Relaxed point defects in LuPd5Ni4Ti2 (P4/mmm)

Each is one defect in a periodic cell, named by the atoms that it adds and removes. Nearby atoms may have rearranged, and its site needn't be the most stable one. Unless it was free, the lattice is the bulk crystal's, which may come from another functional.

One Ti vacancy (Lu8Ni32Pd40Ti15, net moment 1.9 μB), relaxed in r2SCAN:
95
Lattice="7.6788 7.6788 0 -7.6788 7.6788 0 0 0 11.3345" pbc="T T T"
Lu 0 0 0.013
Pd -1.917 1.917 0.002
Pd 1.917 1.917 0.002
Lu -3.839 3.839 -0.001
Lu 0 3.831 0.018
Lu 3.839 3.839 -0.001
Pd -5.762 5.762 0.002
Pd 5.762 5.762 0.002
Lu -3.848 7.679 0.018
Lu 3.848 7.679 0.018
Lu 0 11.527 0.018
Ni 0 1.939 1.989
Ni -1.924 3.841 1.98
Ni 1.924 3.841 1.98
Ni -3.837 5.755 1.98
Ni 0 5.766 1.977
Ni 3.837 5.755 1.98
Ni -5.74 7.679 1.989
Ni -1.913 7.679 1.977
Ni 1.913 7.679 1.977
Ni 5.74 7.679 1.989
Ni -3.837 9.602 1.98
Ni 0 9.591 1.977
Ni 3.837 9.602 1.98
Ni -1.924 11.516 1.98
Ni 1.924 11.516 1.98
Ni 0 13.419 1.989
Ti -3.839 3.839 3.645
Ti 0 3.824 3.648
Ti 3.839 3.839 3.645
Ti -3.855 7.679 3.648
Ti 0 7.679 3.646
Ti 3.855 7.679 3.648
Ti 0 11.534 3.648
Pd -1.906 1.906 3.685
Pd 1.906 1.906 3.685
Pd -5.772 5.772 3.685
Pd -1.917 5.762 3.689
Pd 1.917 5.762 3.689
Pd 5.772 5.772 3.685
Pd -1.917 9.596 3.689
Pd 1.917 9.596 3.689
Pd 0 1.92 5.675
Pd -1.921 3.839 5.665
Pd 1.921 3.839 5.665
Pd -3.84 5.758 5.665
Pd 0 5.759 5.669
Pd 3.84 5.758 5.665
Pd -5.759 7.679 5.675
Pd -1.919 7.679 5.669
Pd 1.919 7.679 5.669
Pd 5.759 7.679 5.675
Pd -3.84 9.6 5.665
Pd 0 9.598 5.669
Pd 3.84 9.6 5.665
Pd -1.921 11.519 5.665
Pd 1.921 11.519 5.665
Pd 0 13.438 5.675
Pd -1.92 5.759 7.646
Pd 1.92 5.759 7.646
Pd -1.92 9.599 7.646
Pd 1.92 9.599 7.646
Ti 0 0 7.671
Pd -1.923 1.923 7.65
Pd 1.923 1.923 7.65
Ti -3.839 3.839 7.689
Ti 0 3.812 7.653
Ti 3.839 3.839 7.689
Pd -5.756 5.756 7.65
Pd 5.756 5.756 7.65
Ti -3.867 7.679 7.653
Ti 0 7.679 7.69
Ti 3.867 7.679 7.653
Ti 0 11.546 7.653
Ni 0 1.917 9.358
Ni -1.916 3.841 9.357
Ni 1.916 3.841 9.357
Ni -3.838 5.763 9.357
Ni 0 5.754 9.354
Ni 3.838 5.763 9.357
Ni -5.762 7.679 9.358
Ni -1.924 7.679 9.354
Ni 1.924 7.679 9.354
Ni 5.762 7.679 9.358
Ni -3.838 9.595 9.357
Ni 0 9.603 9.354
Ni 3.838 9.595 9.357
Ni -1.916 11.517 9.357
Ni 1.916 11.517 9.357
Ni 0 13.441 9.358
Pd -1.919 5.76 11.331
Pd 1.919 5.76 11.331
Lu 0 7.679 11.325
Pd -1.919 9.598 11.331
Pd 1.919 9.598 11.331
